Relaxed crystal structures

La2Ga2Se (R-3m), relaxed in r2SCAN+rVV10:
{"group": "R-3m", "cell": {"a": 4.281, "c": 24.195}, "sites": [["La", "6c", 0, 0, 0.4095], ["Ga", "6c", 0, 0, 0.1767], ["Se", "3a", 0, 0, 0]]}

La2PdGa3 (Fmmm), relaxed in r2SCAN+rVV10:
{"group": "Fmmm", "cell": {"a": 8.121, "b": 8.876, "c": 15.402}, "sites": [["La", "8f", 0.25, 0.25, 0.25], ["La", "8g", 0.2314, 0, 0], ["Pd", "8i", 0, 0, 0.1681], ["Ga", "8i", 0, 0, 0.3359], ["Ga", "16m", 0, 0.244, 0.4168]]}

La4Ga2Sn5 (P2/m), relaxed in r2SCAN+rVV10:
{"group": "P2/m", "cell": {"a": 7.603, "b": 4.612, "c": 8.889, "beta": 90.37}, "sites": [["La", "2m", 0.2567, 0, 0.6094], ["La", "2m", 0.2755, 0, 0.1356], ["Ga", "2n", 0.4167, 0.5, 0.3798], ["Sn", "1b", 0, 0.5, 0], ["Sn", "2n", 0.0623, 0.5, 0.3451], ["Sn", "2n", 0.3807, 0.5, 0.8698]]}

CaLaGa2 (Amm2), relaxed in r2SCAN+rVV10:
{"group": "Amm2", "cell": {"a": 4.248, "b": 4.491, "c": 11.282}, "sites": [["Ca", "2a", 0, 0, 0], ["La", "2b", 0.5, 0, 0.2793], ["Ga", "2a", 0, 0, 0.7042], ["Ga", "2b", 0.5, 0, 0.5689]]}

La3NiGa10 (Pmmm), relaxed in r2SCAN+rVV10:
{"group": "Pmmm", "cell": {"a": 4.283, "b": 4.321, "c": 15.225}, "sites": [["La", "1a", 0, 0, 0], ["La", "2s", 0.5, 0, 0.2541], ["Ni", "1d", 0.5, 0, 0.5], ["Ga", "2q", 0, 0, 0.4167], ["Ga", "2r", 0, 0.5, 0.1593], ["Ga", "2r", 0, 0.5, 0.3193], ["Ga", "2t", 0.5, 0.5, 0.0814], ["Ga", "2t", 0.5, 0.5, 0.4166]]}

La3NiGa10 (Immm), relaxed in r2SCAN+rVV10:
{"group": "Immm", "cell": {"a": 4.254, "b": 7.577, "c": 17.512}, "sites": [["La", "2a", 0, 0, 0], ["La", "4i", 0, 0, 0.247], ["Ni", "2d", 0.5, 0, 0.5], ["Ga", "4h", 0, 0.1717, 0.5], ["Ga", "8l", 0, 0.336, 0.1232], ["Ga", "8l", 0, 0.3376, 0.3676]]}

La3Ga11 (Immm), relaxed in r2SCAN+rVV10:
{"group": "Immm", "cell": {"a": 4.384, "b": 9.952, "c": 13.065}, "sites": [["La", "2a", 0, 0, 0], ["La", "4i", 0, 0, 0.323], ["Ga", "2d", 0.5, 0, 0.5], ["Ga", "4h", 0, 0.2212, 0.5], ["Ga", "8l", 0, 0.2677, 0.147], ["Ga", "8l", 0, 0.3712, 0.3353]]}

SrLaGa3 (Cmcm), no spin, relaxed in r2SCAN+rVV10:
{"group": "Cmcm", "cell": {"a": 4.674, "b": 26.19, "c": 4.287}, "sites": [["La", "4c", 0, 0.2014, 0.25], ["Sr", "4c", 0, 0.9287, 0.25], ["Ga", "4c", 0, 0.3277, 0.25], ["Ga", "4c", 0, 0.5236, 0.25], ["Ga", "4c", 0, 0.6185, 0.25]]}

La3CoGa10 (Immm), relaxed in PBEsol:
{"group": "Immm", "cell": {"a": 4.239, "b": 7.605, "c": 17.227}, "sites": [["La", "2a", 0, 0, 0], ["La", "4i", 0, 0, 0.2481], ["Co", "2d", 0.5, 0, 0.5], ["Ga", "4h", 0, 0.1714, 0.5], ["Ga", "8l", 0, 0.335, 0.122], ["Ga", "8l", 0, 0.3393, 0.3655]]}

La2PdGa3 (Pmc21), relaxed in r2SCAN+rVV10:
{"group": "Pmc2_1", "cell": {"a": 4.594, "b": 7.667, "c": 7.53}, "sites": [["La", "2a", 0, 0.5548, 0.2647], ["La", "2b", 0.5, 0.0356, 0.75], ["Pd", "2a", 0, 0.1652, 0.0575], ["Ga", "2a", 0, 0.8367, 0.9455], ["Ga", "2b", 0.5, 0.6581, 0.9508], ["Ga", "2b", 0.5, 0.3355, 0.0747]]}
